Relaxed structures: AlAs0.75Sb0.25/AlSb on In0.75Ga0.25As(001)

Each layer is strained to the substrate's lattice, and an alloy is one quasirandom cell.

A superlattice of the two layers (Al48As18Sb30), relaxed in r2SCAN:
96
Lattice="8.4527 0 0 0 8.4527 0 0 0 35.8301" pbc="T T T"
Al 0.101 4.197 0.648
Al 8.448 0.032 0.746
Al 4.119 4.226 0.698
Al 4.233 0.003 0.79
As 2.092 0.022 2.103
As 2.087 4.203 2.112
Sb 6.36 4.21 2.135
As 6.365 0.028 2.157
Al 2.02 6.347 3.41
Al 2.1 2.103 3.497
Al 6.35 2.025 3.642
Al 6.46 6.441 3.563
As 0.057 2.097 4.931
As 4.168 2.094 4.916
As 0.072 6.357 4.935
Sb 4.184 6.351 4.92
Al 0.126 0.007 6.303
Al 0.11 4.219 6.284
Al 4.096 0.1 6.376
Al 4.111 4.119 6.354
As 2.093 0.017 7.796
Sb 6.353 0.016 7.778
As 2.094 4.209 7.79
Sb 6.352 4.209 7.775
Al 2.112 6.355 9.14
Al 2.096 2.098 9.161
Al 6.336 6.338 9.328
Al 6.352 2.114 9.356
As 0.06 2.098 10.587
As 4.165 2.099 10.59
As 0.057 6.355 10.583
As 4.165 6.355 10.586
Al 0.123 4.213 11.883
Al 4.096 4.228 11.907
Al 0.037 0.016 11.952
Al 4.188 -0.001 11.973
As 2.097 0.012 13.348
As 6.356 0.019 13.284
Sb 6.35 4.217 13.306
As 2.093 4.211 13.361
Al 2.103 2.099 14.732
Al 2.024 6.347 14.667
Al 6.443 6.454 14.714
Al 6.346 2.01 14.778
As 0.011 2.09 16.118
As 4.213 2.085 16.109
As 0.019 6.362 16.129
Sb 4.22 6.358 16.147
Al 0.025 0.007 17.505
Al 8.449 4.217 17.462
Al 4.203 0.114 17.601
Al 4.233 4.104 17.552
Sb 6.367 0.021 19.108
Sb 2.09 4.203 19.093
Sb 6.366 4.202 19.1
Sb 2.087 0.022 19.154
Al 2.084 2.129 20.728
Al 6.372 2.113 20.714
Al 2.114 6.324 20.68
Al 6.34 6.337 20.667
Sb 4.231 2.117 22.271
Sb 8.451 2.118 22.33
Sb 4.23 6.335 22.264
Sb 8.45 6.335 22.267
Al 4.229 4.228 23.861
Al 8.451 4.242 23.882
Al 0.001 8.437 23.876
Al 4.227 8.451 23.856
Sb 2.119 4.231 25.455
Sb 6.335 4.231 25.455
Sb 2.119 8.449 25.455
Sb 6.335 8.449 25.454
Al 2.114 2.114 27.04
Al 6.34 2.116 27.036
Al 2.116 6.339 27.046
Al 6.338 6.337 27.042
Sb 4.229 2.119 28.626
Sb 8.45 2.119 28.627
Sb 4.23 6.334 28.625
Sb 8.451 6.334 28.628
Al 8.439 0 30.205
Al 0.003 4.227 30.227
Al 4.224 4.23 30.22
Al 4.24 8.45 30.197
Sb 2.118 4.233 31.818
Sb 6.335 4.233 31.81
Sb 2.118 8.448 31.756
Sb 6.334 8.448 31.807
Al 2.13 2.082 33.358
Al 6.324 2.114 33.387
Al 6.337 6.34 33.409
Al 2.114 6.373 33.38
Sb 0.014 2.086 34.919
Sb 4.214 2.089 34.982
Sb 0.012 6.367 34.978
Sb 4.212 6.367 34.987
